Relaxed crystal structures

Ba8LuCr7F40 (P1), relaxed in r2SCAN+U:
{"group": "P1", "cell": {"a": 7.571, "b": 14.891, "c": 7.518, "alpha": 101.72, "beta": 82.31, "gamma": 76.66}, "sites": [["Ba", "1a", 0.9555, 0.1583, 0.8853], ["Ba", "1a", 0.398, 0.662, 0.793], ["Ba", "1a", 0.7774, 0.8486, 0.9056], ["Ba", "1a", 0.8785, 0.34, 0.4369], ["Ba", "1a", 0.4528, 0.1589, 0.3941], ["Ba", "1a", 0.8862, 0.6627, 0.3062], ["Ba", "1a", 0.2769, 0.8445, 0.4018], ["Ba", "1a", 0.3832, 0.3448, 0.9735], ["Lu", "1a", 0.8196, 0.4253, 0.0048], ["Cr", "1a", 0.2824, 0.9176, 0.882], ["Cr", "1a", 0.893, 0.5931, 0.8001], ["Cr", "1a", 0.0488, 0.0845, 0.3124], ["Cr", "1a", 0.3037, 0.4212, 0.5595], ["Cr", "1a", 0.7797, 0.9186, 0.3855], ["Cr", "1a", 0.3653, 0.5892, 0.2972], ["Cr", "1a", 0.5437, 0.0863, 0.8166], ["F", "1a", 0.5714, 0.0026, 0.573], ["F", "1a", 0.9897, 0.5219, 0.9669], ["F", "1a", 0.4424, 1.0004, 0.9413], ["F", "1a", 0.0699, 0.5145, 0.5834], ["F", "1a", 0.3447, 0.4882, 0.7854], ["F", "1a", 0.6909, 0.9891, 0.2189], ["F", "1a", 0.7534, 0.5005, 0.7579], ["F", "1a", 0.2839, 0.014, 0.3312], ["F", "1a", 0.6497, 0.1667, 0.7009], ["F", "1a", 0.7035, 0.6688, 1.0005], ["F", "1a", 0.477, 0.8351, 0.6948], ["F", "1a", 0.1731, 0.3505, 0.6835], ["F", "1a", 0.6376, 0.8334, 0.3116], ["F", "1a", 0.5257, 0.3277, 0.5415], ["F", "1a", 0.0458, 0.1711, 0.5352], ["F", "1a", 0.7695, 0.6694, 0.6578], ["F", "1a", 0.3842, 0.84, 0.037], ["F", "1a", 0.7854, 0.3216, 0.7853], ["F", "1a", 0.8167, 0.1609, 0.2891], ["F", "1a", 0.0333, 0.6784, 0.8701], ["F", "1a", 0.0719, 0.0009, 0.0694], ["F", "1a", 0.4394, 0.5012, 0.4509], ["F", "1a", 0.9438, 1.0005, 0.4407], ["F", "1a", 0.5375, 0.5085, 0.0811], ["F", "1a", 0.8239, 0.4903, 0.2862], ["F", "1a", 0.1936, 0.9875, 0.7149], ["F", "1a", 0.2018, 0.5189, 0.2196], ["F", "1a", 0.7796, 0.0175, 0.8392], ["F", "1a", 0.1526, 0.1662, 0.1965], ["F", "1a", 0.1834, 0.6725, 0.4959], ["F", "1a", 0.9726, 0.8358, 0.198], ["F", "1a", 0.6948, 0.3328, 0.1404], ["F", "1a", 0.1426, 0.8323, 0.8059], ["F", "1a", 0.0494, 0.3232, 0.0409], ["F", "1a", 0.5283, 0.1727, 0.0448], ["F", "1a", 0.2831, 0.6768, 0.1547], ["F", "1a", 0.8789, 0.8424, 0.5431], ["F", "1a", 0.2669, 0.3446, 0.337], ["F", "1a", 0.3154, 0.161, 0.784], ["F", "1a", 0.5226, 0.664, 0.391]]}

Ba8BiCr7F40 (P1), relaxed in r2SCAN+U:
{"group": "P1", "cell": {"a": 7.572, "b": 15.02, "c": 7.546, "alpha": 102.23, "beta": 81.68, "gamma": 77.05}, "sites": [["Ba", "1a", 0.9555, 0.1583, 0.8853], ["Ba", "1a", 0.3951, 0.6672, 0.7868], ["Ba", "1a", 0.7723, 0.8547, 0.9007], ["Ba", "1a", 0.8774, 0.3443, 0.4481], ["Ba", "1a", 0.4534, 0.1625, 0.3914], ["Ba", "1a", 0.8815, 0.6724, 0.3008], ["Ba", "1a", 0.2741, 0.8482, 0.3969], ["Ba", "1a", 0.3904, 0.3489, 0.9725], ["Bi", "1a", 0.8356, 0.4271, 0.0075], ["Cr", "1a", 0.2799, 0.9229, 0.8778], ["Cr", "1a", 0.8852, 0.6046, 0.7931], ["Cr", "1a", 0.0489, 0.089, 0.3131], ["Cr", "1a", 0.2995, 0.4276, 0.5642], ["Cr", "1a", 0.7774, 0.9244, 0.3816], ["Cr", "1a", 0.3583, 0.593, 0.2937], ["Cr", "1a", 0.5416, 0.0907, 0.8134], ["F", "1a", 0.5675, 0.0071, 0.5706], ["F", "1a", 0.9878, 0.5461, 0.9681], ["F", "1a", 0.4392, 1.006, 0.9389], ["F", "1a", 0.0712, 0.5214, 0.5851], ["F", "1a", 0.3462, 0.4935, 0.7866], ["F", "1a", 0.6906, 0.9944, 0.2168], ["F", "1a", 0.7433, 0.5147, 0.7401], ["F", "1a", 0.2818, 0.0182, 0.331], ["F", "1a", 0.6499, 0.1681, 0.6938], ["F", "1a", 0.692, 0.682, 0.9911], ["F", "1a", 0.475, 0.8408, 0.6892], ["F", "1a", 0.1632, 0.3606, 0.6964], ["F", "1a", 0.6342, 0.8401, 0.3074], ["F", "1a", 0.5192, 0.3327, 0.5438], ["F", "1a", 0.0447, 0.1754, 0.5378], ["F", "1a", 0.7656, 0.6781, 0.6472], ["F", "1a", 0.3775, 0.8465, 0.0324], ["F", "1a", 0.7679, 0.3205, 0.7885], ["F", "1a", 0.8186, 0.166, 0.2897], ["F", "1a", 0.0261, 0.6907, 0.8575], ["F", "1a", 0.0701, 0.0069, 0.0682], ["F", "1a", 0.4312, 0.5069, 0.4493], ["F", "1a", 0.941, 1.0057, 0.4388], ["F", "1a", 0.5331, 0.5086, 0.0818], ["F", "1a", 0.8267, 0.4946, 0.2981], ["F", "1a", 0.1931, 0.9921, 0.7118], ["F", "1a", 0.1947, 0.5225, 0.2174], ["F", "1a", 0.7766, 0.0222, 0.8347], ["F", "1a", 0.1582, 0.1685, 0.1994], ["F", "1a", 0.1762, 0.679, 0.4895], ["F", "1a", 0.9712, 0.8418, 0.1932], ["F", "1a", 0.699, 0.3378, 0.149], ["F", "1a", 0.1392, 0.8393, 0.7995], ["F", "1a", 0.059, 0.3188, 0.0559], ["F", "1a", 0.5311, 0.1779, 0.0409], ["F", "1a", 0.2808, 0.6783, 0.1487], ["F", "1a", 0.8755, 0.8493, 0.5375], ["F", "1a", 0.2626, 0.3497, 0.3436], ["F", "1a", 0.3142, 0.1653, 0.7833], ["F", "1a", 0.5186, 0.667, 0.3827]]}

Ba8Cr7AsF40 (P1), relaxed in r2SCAN+U:
{"group": "P1", "cell": {"a": 7.57, "b": 14.913, "c": 7.545, "alpha": 102.61, "beta": 81.96, "gamma": 77.1}, "sites": [["Ba", "1a", 0.9555, 0.1583, 0.8853], ["Ba", "1a", 0.3983, 0.6667, 0.7823], ["Ba", "1a", 0.7783, 0.851, 0.8904], ["Ba", "1a", 0.8849, 0.3485, 0.4839], ["Ba", "1a", 0.4577, 0.1653, 0.3863], ["Ba", "1a", 0.8828, 0.6717, 0.285], ["Ba", "1a", 0.2744, 0.8495, 0.3931], ["Ba", "1a", 0.379, 0.3538, 0.9646], ["As", "1a", 0.8136, 0.4226, 0.0498], ["Cr", "1a", 0.2825, 0.9241, 0.8755], ["Cr", "1a", 0.8831, 0.5988, 0.7887], ["Cr", "1a", 0.0491, 0.0922, 0.3115], ["Cr", "1a", 0.3083, 0.4258, 0.5539], ["Cr", "1a", 0.7768, 0.9259, 0.3762], ["Cr", "1a", 0.3571, 0.5951, 0.2908], ["Cr", "1a", 0.5427, 0.0931, 0.8102], ["F", "1a", 0.566, 0.0095, 0.5658], ["F", "1a", 0.9757, 0.5357, 0.9605], ["F", "1a", 0.4411, 1.0086, 0.9369], ["F", "1a", 0.0659, 0.5098, 0.5787], ["F", "1a", 0.339, 0.4932, 0.7841], ["F", "1a", 0.6915, 0.9955, 0.2099], ["F", "1a", 0.7245, 0.519, 0.724], ["F", "1a", 0.2821, 0.0218, 0.3297], ["F", "1a", 0.6469, 0.1713, 0.6879], ["F", "1a", 0.6923, 0.6831, 0.9832], ["F", "1a", 0.477, 0.841, 0.6873], ["F", "1a", 0.1935, 0.345, 0.6665], ["F", "1a", 0.6331, 0.841, 0.3028], ["F", "1a", 0.5364, 0.3368, 0.5356], ["F", "1a", 0.0406, 0.1772, 0.5415], ["F", "1a", 0.779, 0.6762, 0.6374], ["F", "1a", 0.3788, 0.8484, 0.0311], ["F", "1a", 0.7697, 0.3225, 0.8207], ["F", "1a", 0.8198, 0.1698, 0.2871], ["F", "1a", 0.0316, 0.6827, 0.8573], ["F", "1a", 0.0726, 0.0099, 0.0651], ["F", "1a", 0.4267, 0.5127, 0.4531], ["F", "1a", 0.9416, 1.0077, 0.4333], ["F", "1a", 0.5324, 0.506, 0.0859], ["F", "1a", 0.8236, 0.4882, 0.2875], ["F", "1a", 0.1951, 0.993, 0.7087], ["F", "1a", 0.1902, 0.5248, 0.2171], ["F", "1a", 0.7781, 0.0226, 0.8265], ["F", "1a", 0.1568, 0.1749, 0.2035], ["F", "1a", 0.1751, 0.6829, 0.4851], ["F", "1a", 0.9701, 0.842, 0.1874], ["F", "1a", 0.6972, 0.3508, 0.1675], ["F", "1a", 0.1407, 0.8397, 0.7984], ["F", "1a", 0.0299, 0.3323, 0.0579], ["F", "1a", 0.5402, 0.1814, 0.0362], ["F", "1a", 0.2824, 0.6791, 0.1427], ["F", "1a", 0.8758, 0.8506, 0.5312], ["F", "1a", 0.2816, 0.349, 0.3255], ["F", "1a", 0.311, 0.1696, 0.7927], ["F", "1a", 0.5209, 0.6682, 0.3774]]}

Ba7CaCr8F40 (P1), relaxed in r2SCAN+U:
{"group": "P1", "cell": {"a": 7.511, "b": 14.694, "c": 7.522, "alpha": 102.67, "beta": 82.08, "gamma": 77.59}, "sites": [["Ca", "1a", 0.9993, 0.1447, 0.847], ["Ba", "1a", 0.3858, 0.6579, 0.7731], ["Ba", "1a", 0.7768, 0.8424, 0.8867], ["Ba", "1a", 0.8774, 0.3388, 0.4529], ["Ba", "1a", 0.4587, 0.1584, 0.3819], ["Ba", "1a", 0.8865, 0.6537, 0.2715], ["Ba", "1a", 0.2738, 0.8414, 0.3879], ["Ba", "1a", 0.3753, 0.3412, 0.9525], ["Cr", "1a", 0.8019, 0.4071, 0.0349], ["Cr", "1a", 0.2816, 0.9187, 0.8711], ["Cr", "1a", 0.8676, 0.5829, 0.7765], ["Cr", "1a", 0.0463, 0.085, 0.3124], ["Cr", "1a", 0.2999, 0.4158, 0.5419], ["Cr", "1a", 0.7795, 0.9137, 0.3692], ["Cr", "1a", 0.3708, 0.5845, 0.276], ["Cr", "1a", 0.5515, 0.0883, 0.8092], ["F", "1a", 0.5791, 0.0018, 0.5634], ["F", "1a", 0.9295, 0.4937, 0.9297], ["F", "1a", 0.4585, 0.9962, 0.9266], ["F", "1a", 0.055, 0.5001, 0.565], ["F", "1a", 0.3189, 0.4854, 0.7783], ["F", "1a", 0.6941, 0.9841, 0.2028], ["F", "1a", 0.6999, 0.5148, 0.6848], ["F", "1a", 0.2836, 0.0142, 0.3255], ["F", "1a", 0.6348, 0.1766, 0.6963], ["F", "1a", 0.6805, 0.6666, 0.9736], ["F", "1a", 0.4709, 0.8331, 0.6798], ["F", "1a", 0.1903, 0.3298, 0.645], ["F", "1a", 0.6339, 0.8276, 0.2954], ["F", "1a", 0.5288, 0.3294, 0.5294], ["F", "1a", 0.029, 0.1644, 0.5554], ["F", "1a", 0.7915, 0.6723, 0.6374], ["F", "1a", 0.3775, 0.8415, 0.025], ["F", "1a", 0.7599, 0.3393, 0.8078], ["F", "1a", 0.8139, 0.1604, 0.2959], ["F", "1a", 0.024, 0.659, 0.8775], ["F", "1a", 0.0759, 0.0098, 0.0574], ["F", "1a", 0.4262, 0.5019, 0.4405], ["F", "1a", 0.9478, 0.9943, 0.4256], ["F", "1a", 0.5625, 0.5, 0.0697], ["F", "1a", 0.8406, 0.4747, 0.2659], ["F", "1a", 0.1903, 0.9913, 0.7079], ["F", "1a", 0.2044, 0.515, 0.1855], ["F", "1a", 0.7985, 0.0349, 0.8303], ["F", "1a", 0.149, 0.1737, 0.2162], ["F", "1a", 0.1804, 0.6692, 0.47], ["F", "1a", 0.9722, 0.8287, 0.1792], ["F", "1a", 0.6782, 0.3323, 0.152], ["F", "1a", 0.1336, 0.8337, 0.7962], ["F", "1a", 0.0214, 0.3064, 0.0026], ["F", "1a", 0.5199, 0.175, 0.0408], ["F", "1a", 0.2972, 0.6722, 0.1337], ["F", "1a", 0.878, 0.8399, 0.5281], ["F", "1a", 0.272, 0.3424, 0.3109], ["F", "1a", 0.3068, 0.1534, 0.7883], ["F", "1a", 0.5271, 0.6593, 0.3796]]}

TlBa8Cr7F40 (P1), relaxed in r2SCAN+U:
{"group": "P1", "cell": {"a": 7.577, "b": 14.903, "c": 7.532, "alpha": 102.1, "beta": 82.24, "gamma": 76.84}, "sites": [["Ba", "1a", 0.9555, 0.1583, 0.8853], ["Ba", "1a", 0.3978, 0.6617, 0.7874], ["Ba", "1a", 0.7774, 0.8487, 0.8983], ["Ba", "1a", 0.8841, 0.3415, 0.4365], ["Ba", "1a", 0.4538, 0.1612, 0.3914], ["Ba", "1a", 0.8839, 0.6667, 0.2957], ["Ba", "1a", 0.2753, 0.8461, 0.3974], ["Ba", "1a", 0.3833, 0.3458, 0.9675], ["Tl", "1a", 0.8157, 0.4255, 0.0121], ["Cr", "1a", 0.2818, 0.9182, 0.878], ["Cr", "1a", 0.8887, 0.5932, 0.7891], ["Cr", "1a", 0.0486, 0.0859, 0.3114], ["Cr", "1a", 0.3067, 0.4213, 0.5526], ["Cr", "1a", 0.7779, 0.9205, 0.3799], ["Cr", "1a", 0.36, 0.5915, 0.2917], ["Cr", "1a", 0.543, 0.0875, 0.8136], ["F", "1a", 0.5705, 0.0047, 0.5683], ["F", "1a", 0.9829, 0.5216, 0.9563], ["F", "1a", 0.4425, 1.001, 0.9361], ["F", "1a", 0.0686, 0.5109, 0.5763], ["F", "1a", 0.3404, 0.4894, 0.7808], ["F", "1a", 0.6903, 0.9905, 0.2139], ["F", "1a", 0.7414, 0.5062, 0.739], ["F", "1a", 0.283, 0.016, 0.3308], ["F", "1a", 0.6482, 0.1694, 0.7011], ["F", "1a", 0.7002, 0.6712, 0.9895], ["F", "1a", 0.4755, 0.8355, 0.6896], ["F", "1a", 0.185, 0.3457, 0.6712], ["F", "1a", 0.6348, 0.8355, 0.306], ["F", "1a", 0.5317, 0.3305, 0.5351], ["F", "1a", 0.0412, 0.1727, 0.5363], ["F", "1a", 0.7737, 0.6717, 0.6472], ["F", "1a", 0.383, 0.8413, 0.0326], ["F", "1a", 0.7829, 0.3251, 0.7839], ["F", "1a", 0.8177, 0.1618, 0.2867], ["F", "1a", 0.0327, 0.6766, 0.8648], ["F", "1a", 0.0729, 0.0024, 0.067], ["F", "1a", 0.4351, 0.504, 0.4448], ["F", "1a", 0.9426, 1.0017, 0.4369], ["F", "1a", 0.5291, 0.5113, 0.0716], ["F", "1a", 0.8213, 0.4953, 0.2914], ["F", "1a", 0.1922, 0.988, 0.7122], ["F", "1a", 0.1962, 0.5211, 0.2131], ["F", "1a", 0.7788, 0.0186, 0.8344], ["F", "1a", 0.1536, 0.1678, 0.1982], ["F", "1a", 0.179, 0.6742, 0.4912], ["F", "1a", 0.97, 0.8372, 0.1916], ["F", "1a", 0.6894, 0.3292, 0.143], ["F", "1a", 0.1412, 0.8329, 0.8025], ["F", "1a", 0.0529, 0.321, 0.0454], ["F", "1a", 0.5271, 0.1734, 0.0424], ["F", "1a", 0.2772, 0.6789, 0.1506], ["F", "1a", 0.8768, 0.8443, 0.5364], ["F", "1a", 0.2726, 0.3449, 0.3285], ["F", "1a", 0.3145, 0.1616, 0.7826], ["F", "1a", 0.5191, 0.6659, 0.3828]]}

Ba8PrCr7F40 (P1), relaxed in r2SCAN+U:
{"group": "P1", "cell": {"a": 7.57, "b": 15.08, "c": 7.55, "alpha": 102.08, "beta": 81.36, "gamma": 77.06}, "sites": [["Ba", "1a", 0.9555, 0.1583, 0.8853], ["Ba", "1a", 0.3902, 0.6688, 0.7873], ["Ba", "1a", 0.7673, 0.8565, 0.9045], ["Ba", "1a", 0.8697, 0.3415, 0.4299], ["Ba", "1a", 0.4495, 0.1595, 0.3927], ["Ba", "1a", 0.8808, 0.6704, 0.3065], ["Ba", "1a", 0.2734, 0.8462, 0.3964], ["Ba", "1a", 0.4027, 0.3463, 0.9752], ["Pr", "1a", 0.8523, 0.4268, -0.0128], ["Cr", "1a", 0.277, 0.9222, 0.877], ["Cr", "1a", 0.8833, 0.608, 0.7956], ["Cr", "1a", 0.0467, 0.0867, 0.3132], ["Cr", "1a", 0.291, 0.4294, 0.5707], ["Cr", "1a", 0.7775, 0.9224, 0.383], ["Cr", "1a", 0.3612, 0.5897, 0.2912], ["Cr", "1a", 0.54, 0.0897, 0.8147], ["F", "1a", 0.5689, 0.006, 0.5722], ["F", "1a", 0.9868, 0.5501, 0.9706], ["F", "1a", 0.4365, 1.0046, 0.9382], ["F", "1a", 0.0719, 0.5279, 0.5879], ["F", "1a", 0.346, 0.4955, 0.7871], ["F", "1a", 0.6898, 0.9925, 0.219], ["F", "1a", 0.7537, 0.5119, 0.7488], ["F", "1a", 0.2808, 0.0157, 0.3282], ["F", "1a", 0.6506, 0.1679, 0.6999], ["F", "1a", 0.6884, 0.6822, 0.994], ["F", "1a", 0.4728, 0.8403, 0.6882], ["F", "1a", 0.1389, 0.3727, 0.7183], ["F", "1a", 0.634, 0.8386, 0.3091], ["F", "1a", 0.5024, 0.3307, 0.5541], ["F", "1a", 0.0463, 0.173, 0.5356], ["F", "1a", 0.7579, 0.6786, 0.6511], ["F", "1a", 0.3748, 0.8456, 0.0312], ["F", "1a", 0.7705, 0.3221, 0.7728], ["F", "1a", 0.8143, 0.1629, 0.2935], ["F", "1a", 0.0209, 0.6946, 0.8583], ["F", "1a", 0.0668, 0.0052, 0.0684], ["F", "1a", 0.4323, 0.5008, 0.4438], ["F", "1a", 0.9405, 1.0034, 0.4402], ["F", "1a", 0.5388, 0.5066, 0.0818], ["F", "1a", 0.8312, 0.4942, 0.2962], ["F", "1a", 0.1915, 0.9909, 0.711], ["F", "1a", 0.1976, 0.5202, 0.2131], ["F", "1a", 0.7745, 0.0223, 0.8389], ["F", "1a", 0.1538, 0.1659, 0.1969], ["F", "1a", 0.1777, 0.6762, 0.4877], ["F", "1a", 0.9719, 0.8401, 0.1944], ["F", "1a", 0.7068, 0.3268, 0.1346], ["F", "1a", 0.1366, 0.8391, 0.7984], ["F", "1a", 0.0728, 0.3149, 0.05], ["F", "1a", 0.5226, 0.1757, 0.0442], ["F", "1a", 0.2843, 0.676, 0.1481], ["F", "1a", 0.8745, 0.8477, 0.5394], ["F", "1a", 0.2484, 0.3503, 0.3568], ["F", "1a", 0.3151, 0.1625, 0.7769], ["F", "1a", 0.519, 0.664, 0.3846]]}

Ba8ScCr7F40 (P1), relaxed in r2SCAN+U:
{"group": "P1", "cell": {"a": 7.551, "b": 14.845, "c": 7.545, "alpha": 102.63, "beta": 81.52, "gamma": 77.5}, "sites": [["Ba", "1a", 0.9555, 0.1583, 0.8853], ["Ba", "1a", 0.3875, 0.6611, 0.7739], ["Ba", "1a", 0.7724, 0.8458, 0.8874], ["Ba", "1a", 0.8837, 0.3433, 0.4555], ["Ba", "1a", 0.4544, 0.1612, 0.3862], ["Ba", "1a", 0.8821, 0.6641, 0.2768], ["Ba", "1a", 0.2715, 0.8448, 0.3873], ["Ba", "1a", 0.3857, 0.3437, 0.9581], ["Sc", "1a", 0.8106, 0.4194, 0.0438], ["Cr", "1a", 0.2779, 0.918, 0.8687], ["Cr", "1a", 0.8694, 0.5907, 0.7772], ["Cr", "1a", 0.0478, 0.0865, 0.3075], ["Cr", "1a", 0.3033, 0.4195, 0.551], ["Cr", "1a", 0.7766, 0.9192, 0.3691], ["Cr", "1a", 0.3589, 0.5885, 0.2809], ["Cr", "1a", 0.5456, 0.0869, 0.8068], ["F", "1a", 0.5693, 0.005, 0.5601], ["F", "1a", 0.9353, 0.5124, 0.9438], ["F", "1a", 0.4414, 1.0005, 0.9277], ["F", "1a", 0.0594, 0.5029, 0.5719], ["F", "1a", 0.3227, 0.4897, 0.7845], ["F", "1a", 0.691, 0.9894, 0.2047], ["F", "1a", 0.7069, 0.5162, 0.7015], ["F", "1a", 0.2823, 0.0163, 0.3233], ["F", "1a", 0.6519, 0.1704, 0.697], ["F", "1a", 0.6799, 0.6735, 0.9738], ["F", "1a", 0.4717, 0.8345, 0.6785], ["F", "1a", 0.1895, 0.3378, 0.6608], ["F", "1a", 0.6323, 0.8338, 0.2936], ["F", "1a", 0.5315, 0.3328, 0.5405], ["F", "1a", 0.0388, 0.1723, 0.5367], ["F", "1a", 0.7835, 0.6744, 0.634], ["F", "1a", 0.3754, 0.842, 0.023], ["F", "1a", 0.7833, 0.3367, 0.8074], ["F", "1a", 0.8171, 0.1624, 0.2865], ["F", "1a", 0.0225, 0.6684, 0.8691], ["F", "1a", 0.0705, 0.0042, 0.0606], ["F", "1a", 0.4229, 0.5057, 0.4436], ["F", "1a", 0.9418, 1.0006, 0.4288], ["F", "1a", 0.5478, 0.5028, 0.0749], ["F", "1a", 0.8213, 0.4917, 0.2931], ["F", "1a", 0.1913, 0.9881, 0.7043], ["F", "1a", 0.1955, 0.5176, 0.1954], ["F", "1a", 0.7805, 0.0169, 0.8232], ["F", "1a", 0.1539, 0.1698, 0.1973], ["F", "1a", 0.1714, 0.6727, 0.4762], ["F", "1a", 0.9702, 0.8352, 0.1792], ["F", "1a", 0.6935, 0.3306, 0.1546], ["F", "1a", 0.1345, 0.8326, 0.7925], ["F", "1a", 0.0444, 0.3268, 0.0424], ["F", "1a", 0.5344, 0.1725, 0.0367], ["F", "1a", 0.2836, 0.674, 0.1369], ["F", "1a", 0.8738, 0.8432, 0.5237], ["F", "1a", 0.2805, 0.3426, 0.3215], ["F", "1a", 0.316, 0.1625, 0.7832], ["F", "1a", 0.5162, 0.664, 0.3754]]}

Ba8InCr7F40 (P1), relaxed in r2SCAN+U:
{"group": "P1", "cell": {"a": 7.559, "b": 14.872, "c": 7.546, "alpha": 102.56, "beta": 81.55, "gamma": 77.4}, "sites": [["Ba", "1a", 0.9555, 0.1583, 0.8853], ["Ba", "1a", 0.3898, 0.6613, 0.775], ["Ba", "1a", 0.7733, 0.8468, 0.8881], ["Ba", "1a", 0.8852, 0.3432, 0.4509], ["Ba", "1a", 0.4547, 0.1618, 0.3866], ["Ba", "1a", 0.882, 0.6663, 0.2792], ["Ba", "1a", 0.272, 0.8457, 0.3881], ["Ba", "1a", 0.3855, 0.3439, 0.9586], ["In", "1a", 0.8102, 0.4217, 0.0399], ["Cr", "1a", 0.2787, 0.9182, 0.8693], ["Cr", "1a", 0.8725, 0.5919, 0.777], ["Cr", "1a", 0.0485, 0.0867, 0.308], ["Cr", "1a", 0.3042, 0.4203, 0.5504], ["Cr", "1a", 0.7768, 0.9201, 0.3697], ["Cr", "1a", 0.3572, 0.5899, 0.282], ["Cr", "1a", 0.545, 0.0873, 0.8071], ["F", "1a", 0.5695, 0.0055, 0.5604], ["F", "1a", 0.9457, 0.515, 0.9443], ["F", "1a", 0.4419, 1.0005, 0.9277], ["F", "1a", 0.0615, 0.5047, 0.5712], ["F", "1a", 0.3257, 0.4904, 0.7827], ["F", "1a", 0.6912, 0.9902, 0.2052], ["F", "1a", 0.7123, 0.5155, 0.7059], ["F", "1a", 0.2828, 0.0166, 0.3244], ["F", "1a", 0.6513, 0.1707, 0.6977], ["F", "1a", 0.6833, 0.6736, 0.9751], ["F", "1a", 0.4722, 0.835, 0.6788], ["F", "1a", 0.1886, 0.34, 0.6627], ["F", "1a", 0.6325, 0.835, 0.2944], ["F", "1a", 0.5316, 0.333, 0.5394], ["F", "1a", 0.0392, 0.1727, 0.5365], ["F", "1a", 0.7814, 0.675, 0.635], ["F", "1a", 0.3768, 0.8422, 0.0234], ["F", "1a", 0.7835, 0.335, 0.7999], ["F", "1a", 0.818, 0.1624, 0.2863], ["F", "1a", 0.0243, 0.6704, 0.8666], ["F", "1a", 0.0715, 0.0042, 0.0613], ["F", "1a", 0.4249, 0.5057, 0.4413], ["F", "1a", 0.9421, 1.0011, 0.4295], ["F", "1a", 0.5416, 0.5064, 0.0696], ["F", "1a", 0.8208, 0.4955, 0.2986], ["F", "1a", 0.1913, 0.9883, 0.7051], ["F", "1a", 0.1945, 0.5189, 0.1969], ["F", "1a", 0.7801, 0.0175, 0.8241], ["F", "1a", 0.155, 0.1694, 0.1974], ["F", "1a", 0.1714, 0.6734, 0.4788], ["F", "1a", 0.97, 0.8362, 0.1799], ["F", "1a", 0.6883, 0.3286, 0.153], ["F", "1a", 0.1357, 0.833, 0.7934], ["F", "1a", 0.049, 0.3242, 0.0451], ["F", "1a", 0.5323, 0.1725, 0.0372], ["F", "1a", 0.2799, 0.6759, 0.1393], ["F", "1a", 0.8738, 0.844, 0.5245], ["F", "1a", 0.2792, 0.3432, 0.3224], ["F", "1a", 0.3158, 0.1624, 0.7822], ["F", "1a", 0.5152, 0.6651, 0.375]]}

Ba8Cr7SbF40 (P1), relaxed in r2SCAN+U:
{"group": "P1", "cell": {"a": 7.577, "b": 15.012, "c": 7.555, "alpha": 102.7, "beta": 81.96, "gamma": 76.99}, "sites": [["Ba", "1a", 0.9555, 0.1583, 0.8853], ["Ba", "1a", 0.3999, 0.6684, 0.7826], ["Ba", "1a", 0.7774, 0.8547, 0.8939], ["Ba", "1a", 0.8849, 0.3494, 0.4655], ["Ba", "1a", 0.4578, 0.1663, 0.3887], ["Ba", "1a", 0.8833, 0.6754, 0.2925], ["Ba", "1a", 0.2761, 0.8511, 0.3938], ["Ba", "1a", 0.3807, 0.352, 0.9687], ["Sb", "1a", 0.8253, 0.4263, 0.0237], ["Cr", "1a", 0.2828, 0.9253, 0.8767], ["Cr", "1a", 0.8868, 0.6047, 0.7886], ["Cr", "1a", 0.0498, 0.0931, 0.3138], ["Cr", "1a", 0.3093, 0.4279, 0.5564], ["Cr", "1a", 0.7782, 0.9275, 0.3784], ["Cr", "1a", 0.3591, 0.5962, 0.2912], ["Cr", "1a", 0.5419, 0.0933, 0.8114], ["F", "1a", 0.5668, 0.0097, 0.5677], ["F", "1a", 0.9864, 0.5488, 0.9657], ["F", "1a", 0.4412, 1.0092, 0.9381], ["F", "1a", 0.0712, 0.5156, 0.582], ["F", "1a", 0.3481, 0.4933, 0.7842], ["F", "1a", 0.6919, 0.9969, 0.2132], ["F", "1a", 0.7334, 0.5213, 0.7283], ["F", "1a", 0.282, 0.0228, 0.3339], ["F", "1a", 0.6467, 0.1705, 0.6894], ["F", "1a", 0.6946, 0.687, 0.9839], ["F", "1a", 0.4775, 0.8427, 0.6881], ["F", "1a", 0.1898, 0.3507, 0.6738], ["F", "1a", 0.6351, 0.8428, 0.3047], ["F", "1a", 0.5355, 0.3367, 0.5318], ["F", "1a", 0.0391, 0.1795, 0.5422], ["F", "1a", 0.7748, 0.6792, 0.6387], ["F", "1a", 0.3793, 0.8499, 0.0319], ["F", "1a", 0.7601, 0.3221, 0.809], ["F", "1a", 0.8214, 0.1701, 0.2862], ["F", "1a", 0.0324, 0.6898, 0.8499], ["F", "1a", 0.0737, 0.0107, 0.0673], ["F", "1a", 0.429, 0.5137, 0.4526], ["F", "1a", 0.9414, 1.0093, 0.4359], ["F", "1a", 0.5369, 0.5078, 0.0832], ["F", "1a", 0.8258, 0.4937, 0.2913], ["F", "1a", 0.1952, 0.9939, 0.7105], ["F", "1a", 0.195, 0.5254, 0.2165], ["F", "1a", 0.7776, 0.0239, 0.8295], ["F", "1a", 0.1605, 0.1736, 0.2054], ["F", "1a", 0.1766, 0.6836, 0.484], ["F", "1a", 0.972, 0.8441, 0.1897], ["F", "1a", 0.6958, 0.3494, 0.1598], ["F", "1a", 0.1417, 0.8417, 0.7986], ["F", "1a", 0.0433, 0.3233, 0.0614], ["F", "1a", 0.5369, 0.1815, 0.0377], ["F", "1a", 0.2853, 0.6795, 0.1427], ["F", "1a", 0.8774, 0.8527, 0.5334], ["F", "1a", 0.2755, 0.3516, 0.331], ["F", "1a", 0.3116, 0.1686, 0.7894], ["F", "1a", 0.5212, 0.6698, 0.3778]]}

BaCrF5 (P212121), relaxed in r2SCANh:
{"group": "P2_12_12_1", "cell": {"a": 4.911, "b": 5.699, "c": 13.917}, "sites": [["Ba", "4a", 0.229, 0.1586, 0.1583], ["Cr", "4a", 0.1737, 0.1456, 0.4154], ["F", "4a", 0.0156, 0.8667, 0.0022], ["F", "4a", 0.0258, 0.8947, 0.4856], ["F", "4a", 0.1254, 0.6497, 0.1688], ["F", "4a", 0.1714, 0.0731, 0.8299], ["F", "4a", 0.1933, 0.6019, 0.8399]]}
